Relaxed structures from a DFT study of interstitial H in amorphous In-Ga-Zn oxide (In:Ga:Zn = 5:1:3)

They can include metastable forms and reference structures, such as a clean host or a free molecule. Learned potentials proposed many of the starting structures, and made any amorphous part.

A periodic cell (Ga8HIn40O96Zn24, charge +1), relaxed in r2SCAN:
169
Lattice="12.9703 0 0 0 12.9703 0 0 0 12.9703" pbc="T T T"
In 3.705 5.015 0.117
Ga 4.849 8.296 0.09
O 11.697 9.691 0.08
O 7.684 1.035 0.233
O 3.404 2.864 0.304
O 10.839 3.491 0.288
O 3.531 9.529 0.338
O 12.775 12.191 0.583
O 5.811 4.801 0.745
O 5.431 12.12 0.7
In 6.164 2.709 0.751
Zn 0.853 0.748 0.93
O 9.186 11.316 0.924
In 9.251 2.219 0.96
O 0.974 7.824 1.001
O 9.718 8.046 1.229
In 7.382 12.261 1.4
O 0.778 2.641 1.545
In 7.211 6.192 1.571
O 12.236 5.715 1.723
O 5.725 7.747 1.665
In 11.048 12.204 1.651
Zn 12.152 3.734 1.839
O 9.207 5.473 1.842
In 12.752 9.412 1.867
O 10.521 1.123 2.071
O 2.504 0.451 2.197
O 3.194 5.008 2.216
Zn 3.044 9.404 2.212
O 7.78 3.029 2.267
In 9.196 9.721 2.336
O 5.088 1.872 2.359
In 2.888 2.719 2.356
O 1.439 10.413 2.425
In 4.412 12.553 2.418
In 1.197 6.423 2.635
In 10.601 6.869 2.824
O 7.307 10.498 2.841
O 11.098 10.531 2.919
O 7.883 0.245 3.21
O 2.888 7.635 3.157
Zn 5.848 9.227 3.226
In 4.638 6.153 3.303
O 4.323 10.529 3.28
O 12.41 7.912 3.389
O 11.12 3.442 3.536
In 1.375 12.125 3.462
In 9.03 4.273 3.602
O 6.789 5.728 3.601
O 12.452 12.892 3.573
Zn 11.293 1.549 3.841
In 6.712 1.872 3.818
O 9.125 8.249 3.795
O 0.856 4.88 4.005
O 5.245 12.941 4.304
O 2.78 2.723 4.431
O 10.186 5.776 4.638
O 5.272 7.877 4.555
Zn 12.012 4.77 4.699
In 7.734 11.788 4.667
O 8.255 3.004 4.986
Ga 2.23 4.368 5.125
O 0.19 10.301 5.144
In 11.537 11.707 5.087
O 2.585 12.345 5.118
O 3.704 5.525 5.164
Zn 6.922 6.963 5.199
In 3.122 7.879 5.225
Ga 12.715 8.505 5.153
Ga 9.446 8.975 5.428
O 9.6 10.848 5.44
In 4.583 11.162 5.405
In 3.832 1.216 5.474
O 10.833 0.806 5.601
O 1.074 7.382 5.649
O 6.559 10.396 5.623
O 5.723 2.291 5.657
O 11.066 8.33 6.052
O 3.128 9.812 6.12
O 8.13 0.106 6.333
Zn 9.327 1.936 6.303
Zn 6.931 3.801 6.274
O 8.087 8.113 6.413
O 12.141 5.337 6.538
In 1.536 11.244 6.61
O 6.519 5.627 6.676
In 10.444 6.465 6.839
O 1.695 4.38 6.922
O 12.651 12.12 6.997
O 5.029 12.535 7.014
O 2.87 1.216 7.248
O 3.304 7.244 7.22
Ga 7.062 9.554 7.212
In 6.512 1.014 7.267
In 4.48 5.601 7.33
Zn 11.812 1.023 7.373
Zn 9.248 11.945 7.41
O 7.824 2.619 7.582
In 1.254 6.478 7.632
O 10.635 2.755 7.744
In 12.466 3.831 7.922
Zn 2.564 2.931 7.985
O 4.442 3.681 7.989
O 9.207 5.426 8.095
O 5.523 9.44 8.118
O 8.515 10.336 8.105
O 0.391 2.012 8.182
O 1.163 8.581 8.248
In 3.354 9.129 8.166
O 2.673 11.292 8.418
In 7.325 6.147 8.648
O 10.543 12.782 8.562
In 3.882 0.111 8.718
Zn 12.174 11.581 8.777
O 10.976 7.59 8.867
In 9.042 3.439 9.071
O 12.767 5.503 9.147
O 5.343 6.708 9.118
O 5.825 1.113 9.266
In 9.611 9.092 9.35
O 2.446 5.671 9.389
O 7.798 7.948 9.597
In 5.234 3.165 9.811
O 7.148 4.327 9.848
O 11.505 10.103 9.83
O 3.052 1.821 9.882
Zn 10.98 6.014 9.942
In 12.892 8.512 9.856
Zn 5.604 8.637 9.868
O 0.547 12.206 10.139
In 0.793 1.396 10.168
O 3.619 9.155 10.222
Ga 10.286 0.536 10.268
O 8.796 1.636 10.36
Zn 3.936 6.339 10.391
In 2.405 10.92 10.512
O 10.187 4.422 10.648
Ga 1.117 5.316 10.611
O 11.723 1.52 10.687
O 0.482 3.523 10.887
O 3.99 12.219 10.995
In 7.057 0.704 11.065
O 4.707 4.661 11.188
O 0.652 7.101 11.185
Zn 11.571 3.237 11.425
O 0.974 9.778 11.403
O 7.158 11.671 11.384
O 9.276 9.21 11.5
O 10.418 12.175 11.515
Zn 7.682 8.074 11.566
H 8.329 3.115 11.663
Zn 6.594 5.003 11.685
In 12.345 11.25 11.712
O 5.569 2.017 11.768
O 6.017 9.063 11.829
In 3.612 1.209 11.874
Zn 8.904 11.103 11.914
O 11.001 6.716 11.995
Zn 5.367 11.048 11.984
O 1.565 1.143 12.143
O 3.775 7.004 12.28
Zn 2.069 8.338 12.344
O 7.809 6.379 12.449
O 8.092 3.603 12.473
O 1.607 5.134 12.549
Ga 10.519 8.397 12.602
Zn 1.355 3.183 12.679
In 9.658 5.207 12.675
Zn 12.926 6.432 12.941

A periodic cell (Ga8HIn40O96Zn24, charge +1), relaxed in HSE06:
169
Lattice="12.9703 0 0 0 12.9703 0 0 0 12.9703" pbc="T T T"
In 3.72 5.014 0.106
Ga 4.847 8.295 0.084
O 11.728 9.677 0.073
O 7.688 1.026 0.241
O 3.407 2.869 0.291
O 10.819 3.483 0.298
O 3.509 9.492 0.358
O 12.761 12.217 0.563
In 6.18 2.692 0.742
O 5.823 4.77 0.721
O 5.475 12.071 0.739
Zn 0.886 0.746 0.904
O 9.18 11.307 0.928
In 9.253 2.204 0.957
O 0.96 7.822 1.014
O 9.758 8.056 1.241
In 7.405 12.265 1.434
O 0.794 2.645 1.532
In 7.181 6.163 1.581
In 11.055 12.184 1.639
O 12.237 5.713 1.734
O 5.726 7.749 1.653
Zn 12.164 3.732 1.829
O 9.184 5.476 1.853
In 12.74 9.4 1.884
O 10.46 1.067 2.088
O 2.509 0.448 2.196
O 3.216 5.019 2.198
Zn 3.022 9.415 2.231
O 5.101 1.878 2.34
In 2.895 2.74 2.333
O 7.799 3.018 2.265
In 9.205 9.711 2.339
O 1.408 10.419 2.446
In 4.413 12.56 2.401
In 1.176 6.442 2.648
In 10.595 6.863 2.826
O 7.342 10.491 2.873
O 11.1 10.518 2.891
O 2.855 7.64 3.186
Zn 5.838 9.242 3.213
O 7.82 0.234 3.253
In 4.605 6.179 3.312
O 4.317 10.548 3.278
O 12.41 7.9 3.403
O 11.14 3.405 3.521
In 1.377 12.139 3.456
In 9.09 4.23 3.583
O 6.713 5.744 3.587
O 12.447 12.86 3.586
Zn 11.281 1.51 3.835
In 6.702 1.894 3.811
O 9.15 8.243 3.792
O 0.868 4.898 4.003
O 5.155 0.005 4.297
O 2.788 2.754 4.399
O 10.203 5.748 4.609
O 5.239 7.902 4.553
Zn 12.022 4.753 4.682
In 7.773 11.771 4.692
O 8.265 3.011 4.974
Ga 2.232 4.385 5.126
In 11.546 11.701 5.113
O 2.539 12.35 5.131
O 3.698 5.543 5.173
Zn 6.882 6.969 5.191
In 3.108 7.892 5.243
Ga 12.701 8.477 5.173
O 0.157 10.27 5.183
In 3.812 1.246 5.44
Ga 9.444 8.954 5.43
O 9.617 10.827 5.43
In 4.565 11.194 5.397
O 10.828 0.791 5.607
O 5.728 2.294 5.644
O 6.537 10.447 5.638
O 1.071 7.378 5.689
O 11.048 8.282 6.058
O 3.13 9.827 6.123
Zn 9.319 1.932 6.312
Zn 6.948 3.805 6.267
O 8.125 0.092 6.361
O 8.047 8.139 6.382
O 12.118 5.275 6.527
In 1.521 11.23 6.603
O 6.52 5.632 6.675
O 1.704 4.393 6.921
In 10.47 6.428 6.856
O 12.647 12.103 7.007
O 5.022 12.545 7.017
O 2.897 1.277 7.215
O 3.322 7.262 7.229
Ga 7.054 9.57 7.201
In 6.497 1.02 7.25
In 4.5 5.626 7.316
Zn 11.803 1.015 7.377
Zn 9.231 11.941 7.456
O 7.814 2.615 7.586
In 1.291 6.476 7.658
O 10.628 2.756 7.758
In 12.467 3.818 7.927
Zn 2.596 2.97 8.002
O 4.459 3.729 8.011
O 9.178 5.413 8.049
O 5.53 9.439 8.118
O 8.529 10.304 8.104
O 0.37 2.004 8.193
In 3.367 9.152 8.162
O 1.186 8.568 8.267
O 2.655 11.322 8.408
In 7.332 6.155 8.642
O 10.543 12.782 8.578
In 3.857 0.141 8.68
Zn 12.169 11.584 8.796
O 10.973 7.572 8.873
In 9.047 3.447 9.06
O 12.777 5.492 9.128
O 5.358 6.709 9.117
O 5.814 1.138 9.252
O 2.44 5.669 9.398
In 9.618 9.067 9.356
O 7.817 7.926 9.61
O 3.011 1.803 9.849
In 5.301 3.186 9.787
O 7.17 4.34 9.844
O 11.51 10.08 9.824
In 12.912 8.524 9.855
Zn 5.601 8.642 9.868
Zn 11.026 6.023 9.988
In 0.772 1.398 10.172
O 3.629 9.203 10.204
O 0.539 12.21 10.155
Ga 10.287 0.535 10.28
O 8.796 1.634 10.357
Zn 3.955 6.302 10.382
In 2.412 10.943 10.499
O 10.176 4.433 10.648
Ga 1.113 5.319 10.613
O 11.716 1.519 10.707
O 0.462 3.535 10.895
O 3.979 12.238 11.013
In 7.061 0.714 11.053
O 4.725 4.634 11.18
O 0.619 7.096 11.178
O 7.17 11.692 11.343
Zn 11.55 3.243 11.422
O 0.992 9.788 11.382
O 9.285 9.202 11.504
O 10.427 12.155 11.5
Zn 7.683 8.07 11.575
H 8.349 3.115 11.657
Zn 6.609 4.993 11.695
In 12.353 11.239 11.714
In 3.612 1.245 11.822
O 5.578 2.008 11.763
O 6.016 9.069 11.83
Zn 8.902 11.102 11.914
O 10.99 6.704 12.022
Zn 5.392 11.077 11.97
O 1.58 1.163 12.124
O 3.8 6.991 12.264
Zn 2.062 8.35 12.36
O 8.104 3.591 12.467
O 1.626 5.143 12.532
O 7.81 6.377 12.473
Ga 10.53 8.399 12.605
Zn 1.367 3.194 12.669
In 9.645 5.204 12.691
Zn 12.932 6.428 12.949

A periodic cell (Ga8HIn40O96Zn24, charge +1), relaxed in r2SCAN:
169
Lattice="12.9703 0 0 0 12.9703 0 0 0 12.9703" pbc="T T T"
Ga 4.874 8.331 0.068
O 11.687 9.651 0.062
O 7.692 1.047 0.23
O 10.831 3.511 0.234
In 3.673 5.037 0.174
O 3.356 2.861 0.301
O 3.515 9.512 0.335
O 12.763 12.131 0.601
O 5.395 12.172 0.666
In 6.185 2.861 0.791
In 9.2 2.302 0.889
O 9.155 11.321 0.901
Zn 0.751 0.747 0.967
O 0.956 7.815 0.995
O 5.597 4.938 1.2
O 9.638 8.07 1.231
In 7.369 12.306 1.397
O 0.73 2.627 1.547
In 7.261 6.267 1.532
O 5.837 7.858 1.603
In 10.992 12.236 1.599
O 12.244 5.715 1.725
Zn 12.1 3.738 1.822
O 9.229 5.496 1.804
In 12.753 9.438 1.847
O 10.517 1.177 1.979
O 2.521 0.44 2.163
O 3.038 4.965 2.249
Zn 3.059 9.381 2.218
O 7.781 3.027 2.32
O 5.095 1.886 2.355
In 2.855 2.697 2.358
In 9.175 9.752 2.35
O 1.456 10.394 2.438
In 4.433 12.556 2.439
In 1.224 6.385 2.603
In 10.6 6.883 2.798
O 7.294 10.548 2.841
O 11.08 10.581 2.905
O 2.947 7.585 3.092
O 7.913 0.26 3.217
In 4.713 6.011 3.208
Zn 5.859 9.224 3.168
O 4.339 10.533 3.276
O 12.389 7.945 3.361
In 1.39 12.124 3.444
O 11.079 3.458 3.521
O 12.477 12.927 3.529
In 8.962 4.35 3.604
O 6.962 5.74 3.613
Zn 11.263 1.56 3.778
In 6.723 1.876 3.826
O 9.121 8.28 3.816
O 0.847 4.88 4.018
O 5.289 12.934 4.32
O 2.776 2.684 4.446
O 5.311 7.821 4.459
O 10.218 5.805 4.631
Zn 12.003 4.759 4.674
In 7.736 11.82 4.681
O 8.279 3.016 4.998
In 11.552 11.721 5.031
Ga 2.267 4.376 5.065
O 3.778 5.479 5.108
Ga 12.747 8.517 5.112
O 0.207 10.319 5.114
O 2.626 12.342 5.098
Zn 6.96 6.99 5.156
In 3.201 7.809 5.16
Ga 9.464 8.991 5.447
O 9.611 10.868 5.45
In 4.621 11.143 5.411
In 3.87 1.198 5.482
O 10.851 0.795 5.556
O 1.122 7.406 5.6
O 6.598 10.386 5.623
O 5.734 2.304 5.68
O 11.104 8.363 6.05
O 3.162 9.769 6.074
Zn 6.975 3.828 6.24
Zn 9.342 1.926 6.26
O 8.133 0.158 6.355
O 12.217 5.349 6.522
O 8.1 8.103 6.453
O 6.497 5.635 6.646
In 1.575 11.218 6.571
In 10.523 6.483 6.809
O 1.765 4.407 6.878
O 12.719 12.145 6.96
O 5.105 12.506 7.045
O 3.331 7.188 7.179
Ga 7.09 9.589 7.231
Zn 11.875 1.014 7.325
In 6.521 1.072 7.334
O 2.957 1.157 7.293
In 4.488 5.542 7.398
Zn 9.286 11.972 7.379
O 7.817 2.697 7.622
In 1.268 6.467 7.579
O 10.704 2.729 7.659
Zn 2.493 2.878 7.839
In 12.497 3.836 7.908
O 9.256 5.425 7.999
O 4.419 3.635 8.112
In 3.362 9.078 8.113
O 5.531 9.416 8.093
O 8.548 10.37 8.097
O 0.481 2.043 8.175
O 1.177 8.541 8.223
In 7.436 6.344 8.446
O 2.699 11.236 8.399
O 10.619 12.759 8.515
Zn 12.248 11.581 8.74
In 3.943 0.02 8.758
O 11.005 7.595 8.873
In 9.195 3.407 9.038
H 6.774 3.934 9.04
O 12.818 5.49 9.135
O 5.422 6.668 9.128
O 5.788 1.164 9.321
In 9.668 9.141 9.342
O 2.515 5.651 9.425
O 7.839 8.027 9.552
O 7.298 4.447 9.678
In 12.914 8.492 9.84
Zn 5.591 8.628 9.847
O 11.558 10.114 9.802
O 3.041 1.667 10.027
In 4.71 2.98 10.039
Zn 11.049 6.043 9.981
O 0.589 12.181 10.139
Ga 10.321 0.496 10.219
In 0.821 1.369 10.195
O 8.832 1.567 10.193
O 3.601 9.052 10.173
Zn 3.996 6.366 10.418
In 2.424 10.836 10.493
O 11.734 1.541 10.593
O 10.231 4.423 10.596
Ga 1.152 5.305 10.616
O 0.524 3.497 10.894
O 3.998 12.127 10.995
In 7.107 0.852 11.1
O 0.605 7.064 11.185
O 4.808 4.656 11.279
O 7.192 11.777 11.343
Zn 11.598 3.227 11.418
O 0.981 9.733 11.4
Zn 7.678 8.108 11.52
O 9.276 9.241 11.482
O 10.458 12.173 11.504
Zn 6.701 4.895 11.569
In 12.365 11.216 11.704
O 6.013 9.111 11.776
O 5.475 1.965 11.874
Zn 5.46 11.085 11.937
Zn 8.901 11.144 11.89
O 10.928 6.693 12.007
In 3.597 0.985 12.111
O 1.538 1.072 12.2
O 3.804 7.003 12.293
O 7.723 6.401 12.371
Zn 2.067 8.311 12.38
O 1.613 5.135 12.546
O 7.906 3.704 12.592
In 9.55 5.144 12.606
Ga 10.47 8.383 12.609
Zn 1.367 3.164 12.693
Zn 12.878 6.432 12.941

A periodic cell (Ga8HIn40O96Zn24, charge +1), relaxed in HSE06:
169
Lattice="12.9703 0 0 0 12.9703 0 0 0 12.9703" pbc="T T T"
In 3.709 5.017 0.123
Ga 4.856 8.305 0.069
O 11.719 9.651 0.066
O 7.695 1.009 0.224
O 10.852 3.51 0.246
O 3.359 2.856 0.286
O 3.495 9.47 0.357
O 12.755 12.174 0.574
In 6.249 2.76 0.747
O 5.467 12.093 0.722
In 9.229 2.267 0.834
O 5.729 4.814 0.833
Zn 0.795 0.758 0.942
O 9.16 11.301 0.911
O 0.944 7.819 1.005
O 9.714 8.08 1.256
In 7.406 12.289 1.44
O 0.778 2.639 1.546
In 7.194 6.172 1.542
O 5.752 7.781 1.632
In 11.007 12.209 1.587
O 12.247 5.718 1.742
Zn 12.146 3.741 1.802
O 9.191 5.491 1.839
In 12.735 9.42 1.877
O 10.469 1.123 1.985
O 2.538 0.446 2.162
O 3.164 5.019 2.214
Zn 3.03 9.413 2.232
O 5.126 1.883 2.323
In 2.904 2.724 2.337
O 7.83 2.993 2.303
In 9.195 9.733 2.364
In 4.443 12.568 2.417
O 1.415 10.409 2.46
In 1.21 6.417 2.602
In 10.587 6.873 2.81
O 7.332 10.522 2.876
O 11.085 10.573 2.893
O 2.877 7.63 3.163
Zn 5.845 9.246 3.171
O 7.865 0.243 3.261
In 4.631 6.164 3.274
O 4.327 10.559 3.274
O 12.387 7.929 3.388
In 1.404 12.149 3.434
O 11.151 3.41 3.508
O 12.482 12.892 3.546
In 9.111 4.225 3.553
O 6.733 5.768 3.567
Zn 11.273 1.509 3.768
In 6.725 1.896 3.81
O 9.139 8.264 3.822
O 0.887 4.902 3.986
O 5.213 0 4.306
O 2.814 2.735 4.413
O 5.25 7.918 4.526
O 10.227 5.753 4.596
Zn 12.047 4.75 4.654
In 7.78 11.805 4.712
O 8.303 3.024 4.985
Ga 2.271 4.404 5.075
In 11.565 11.712 5.057
O 2.585 12.357 5.107
O 3.743 5.538 5.152
Zn 6.885 6.996 5.154
In 3.137 7.866 5.222
Ga 12.714 8.488 5.151
O 0.168 10.282 5.173
O 9.628 10.848 5.446
In 4.606 11.18 5.396
In 3.862 1.23 5.455
Ga 9.446 8.973 5.458
O 10.852 0.783 5.561
O 6.578 10.448 5.649
O 5.753 2.31 5.654
O 1.089 7.397 5.676
O 11.064 8.303 6.062
O 3.157 9.815 6.105
Zn 6.998 3.838 6.225
Zn 9.341 1.925 6.282
O 8.141 0.15 6.383
O 8.049 8.128 6.425
O 12.165 5.28 6.505
O 6.509 5.644 6.646
In 1.562 11.227 6.572
In 10.508 6.425 6.791
O 1.73 4.423 6.868
O 12.717 12.139 6.974
O 5.088 12.539 7.022
O 3.342 7.23 7.214
Ga 7.077 9.603 7.228
Zn 11.865 1.011 7.332
In 6.517 1.081 7.303
O 2.965 1.209 7.256
In 4.507 5.583 7.362
Zn 9.275 11.963 7.423
O 7.804 2.705 7.625
In 1.305 6.477 7.643
O 10.687 2.726 7.692
Zn 2.487 2.916 7.831
In 12.48 3.832 7.916
O 9.227 5.427 7.988
O 4.4 3.687 8.079
In 3.377 9.121 8.138
O 5.537 9.455 8.117
O 8.565 10.335 8.094
O 0.466 2.051 8.186
O 1.202 8.554 8.265
O 2.683 11.282 8.405
In 7.426 6.332 8.478
O 10.622 12.759 8.53
In 3.921 0.049 8.709
Zn 12.244 11.584 8.76
O 11.008 7.597 8.896
In 9.175 3.41 9.056
H 6.795 3.949 9.055
O 12.816 5.486 9.118
O 5.421 6.696 9.099
O 5.778 1.164 9.283
O 2.484 5.674 9.42
In 9.665 9.117 9.358
O 7.843 8.009 9.574
O 7.296 4.456 9.71
In 12.914 8.508 9.844
O 11.553 10.107 9.811
Zn 5.603 8.647 9.861
O 3.042 1.679 9.983
In 4.735 2.969 9.969
Zn 11.069 6.051 10.004
Ga 10.321 0.494 10.229
In 0.798 1.38 10.191
O 8.822 1.547 10.182
O 3.624 9.125 10.18
O 0.58 12.195 10.155
Zn 4.011 6.328 10.382
In 2.424 10.871 10.494
O 11.726 1.54 10.616
O 10.235 4.429 10.588
Ga 1.142 5.315 10.621
O 0.517 3.512 10.894
O 3.986 12.147 11.033
In 7.104 0.823 11.071
O 4.777 4.62 11.188
O 0.574 7.065 11.181
O 7.196 11.764 11.296
Zn 11.59 3.239 11.409
O 0.991 9.75 11.382
Zn 7.686 8.082 11.545
O 9.287 9.224 11.497
O 10.458 12.162 11.501
Zn 6.656 4.851 11.69
In 12.367 11.214 11.707
O 5.488 1.935 11.836
O 6.02 9.093 11.811
Zn 5.474 11.091 11.945
Zn 8.897 11.134 11.895
In 3.585 1.032 12.039
O 10.927 6.682 12.036
O 1.544 1.101 12.166
O 3.818 6.983 12.255
O 7.748 6.384 12.411
Zn 2.057 8.319 12.379
O 8.008 3.633 12.548
O 1.632 5.145 12.537
In 9.549 5.134 12.62
Ga 10.495 8.386 12.617
Zn 1.382 3.181 12.683
Zn 12.876 6.431 12.948

A periodic cell (Ga8HIn40O96Zn24, charge +1), relaxed in r2SCAN:
169
Lattice="12.9703 0 0 0 12.9703 0 0 0 12.9703" pbc="T T T"
Ga 4.885 8.309 0.058
O 11.677 9.624 0.064
O 7.601 1.048 0.249
In 3.72 5.033 0.171
O 3.518 2.838 0.311
O 10.843 3.476 0.258
O 3.543 9.515 0.308
In 6.001 2.759 0.638
O 12.741 12.174 0.558
O 5.419 12.091 0.687
In 9.165 2.278 0.803
Zn 0.836 0.72 0.915
O 9.181 11.339 0.906
O 0.99 7.807 0.988
O 9.607 8.016 1.208
O 5.682 4.9 1.303
In 7.369 12.268 1.4
O 0.763 2.623 1.518
In 7.345 6.353 1.576
O 5.842 7.848 1.607
In 11.015 12.282 1.633
O 12.276 5.697 1.721
Zn 12.123 3.719 1.84
In 12.775 9.424 1.831
O 9.272 5.437 1.884
O 10.394 1.196 2.029
O 2.495 0.437 2.169
O 3.055 4.957 2.216
Zn 3.066 9.374 2.191
O 5.12 1.856 2.338
In 2.86 2.688 2.337
H 7.23 3.898 2.264
In 9.23 9.737 2.316
O 7.728 3.07 2.398
O 1.473 10.423 2.362
In 4.397 12.528 2.4
In 1.26 6.373 2.598
In 10.647 6.869 2.799
O 7.341 10.502 2.842
O 11.114 10.577 2.878
O 2.972 7.583 3.076
O 7.877 0.249 3.216
In 4.746 5.994 3.188
Zn 5.878 9.206 3.186
O 4.351 10.502 3.261
O 12.417 7.941 3.35
In 1.349 12.112 3.433
O 12.43 12.929 3.506
O 11.141 3.471 3.576
O 7.054 5.713 3.629
Zn 11.227 1.568 3.807
In 9.09 4.37 3.763
O 9.202 8.261 3.777
In 6.651 1.795 3.874
O 0.895 4.87 4.021
O 5.234 12.931 4.285
O 2.802 2.677 4.414
O 5.341 7.774 4.45
Zn 12.089 4.783 4.735
O 10.308 5.836 4.693
In 7.769 11.753 4.652
O 8.27 2.974 4.996
In 11.553 11.714 5.043
Ga 2.302 4.345 5.085
O 3.807 5.466 5.077
In 3.21 7.799 5.144
Ga 12.76 8.508 5.111
O 0.219 10.317 5.073
O 2.594 12.318 5.067
Zn 6.974 6.934 5.198
Ga 9.505 8.951 5.424
O 9.634 10.831 5.434
In 4.605 11.124 5.379
In 3.821 1.173 5.486
O 10.842 0.793 5.575
O 1.129 7.384 5.576
O 6.579 10.366 5.607
O 5.709 2.266 5.697
O 11.134 8.347 6.069
O 3.153 9.754 6.061
O 8.136 0.07 6.319
Zn 9.333 1.901 6.312
Zn 6.957 3.762 6.3
O 8.131 8.096 6.401
O 12.237 5.337 6.593
In 1.57 11.217 6.559
O 6.522 5.591 6.663
O 1.835 4.398 6.892
In 10.526 6.479 6.888
O 12.695 12.111 6.953
O 5.019 12.508 6.985
O 2.844 1.164 7.249
O 3.327 7.184 7.157
Ga 7.085 9.525 7.198
In 6.525 0.966 7.28
Zn 11.852 1.006 7.338
In 4.482 5.536 7.329
Zn 9.284 11.916 7.38
O 7.843 2.566 7.584
In 1.267 6.425 7.563
O 10.642 2.711 7.758
Zn 2.554 2.892 7.973
O 4.446 3.629 8.023
In 12.415 3.817 8.004
O 9.242 5.378 8.051
In 3.349 9.068 8.106
O 5.529 9.375 8.071
O 8.524 10.326 8.096
O 0.415 2.029 8.165
O 1.168 8.5 8.213
O 2.68 11.238 8.376
O 10.603 12.732 8.511
In 7.364 6.133 8.59
In 3.885 0.073 8.709
Zn 12.233 11.547 8.736
O 10.988 7.556 8.882
In 9.036 3.381 9.103
O 5.365 6.647 9.118
O 12.783 5.499 9.176
O 5.821 1.072 9.255
In 9.637 9.087 9.33
O 2.5 5.624 9.413
O 7.832 7.923 9.546
In 5.243 3.143 9.832
O 7.157 4.296 9.759
In 12.915 8.46 9.837
Zn 5.571 8.589 9.827
O 11.546 10.072 9.787
O 3.035 1.782 9.877
Zn 10.992 5.998 9.994
O 0.571 12.18 10.133
Ga 10.325 0.474 10.214
In 0.804 1.374 10.155
O 3.595 9.096 10.166
O 8.828 1.53 10.271
Zn 4 6.259 10.427
In 2.407 10.864 10.47
O 10.167 4.395 10.646
Ga 1.146 5.296 10.61
O 11.735 1.494 10.654
O 0.473 3.507 10.874
O 3.978 12.175 10.963
In 7.103 0.719 11.059
O 0.651 7.068 11.199
O 4.878 4.639 11.337
Zn 11.564 3.208 11.406
O 0.976 9.74 11.389
O 7.17 11.681 11.384
Zn 7.668 8.081 11.501
O 9.278 9.2 11.471
O 10.437 12.127 11.476
Zn 6.801 4.923 11.591
O 5.537 1.963 11.699
In 12.342 11.193 11.694
O 6.008 9.071 11.753
In 3.6 1.148 11.855
Zn 8.905 11.091 11.902
O 10.966 6.664 12.02
Zn 5.386 11.05 11.952
O 1.567 1.164 12.152
O 3.81 6.989 12.288
Zn 2.085 8.312 12.343
O 7.79 6.411 12.432
O 1.655 5.099 12.528
Ga 10.471 8.348 12.599
Zn 1.351 3.175 12.666
O 7.895 3.707 12.739
In 9.589 5.136 12.668
Zn 12.914 6.424 12.941
